Relaxed structures from a DFT study of the gas-phase insertion SiH2Cl2 + SiCl2 → SiHCl2SiHCl2

They can include metastable forms and fragments. Learned potentials proposed many of the starting structures.

A free molecule (4 Cl, 2 H and 2 Si atoms, singlet), relaxed in ωB97X-D3(BJ):
8
pbc="F F F"
Cl -0.844 1.729 1.808
Si -1.038 0.471 0.211
H -1.589 1.231 -0.928
Cl -2.33 -1.04 0.681
Si 1.038 -0.47 -0.212
H 1.589 -1.228 0.929
Cl 0.845 -1.732 -1.807
Cl 2.33 1.04 -0.683
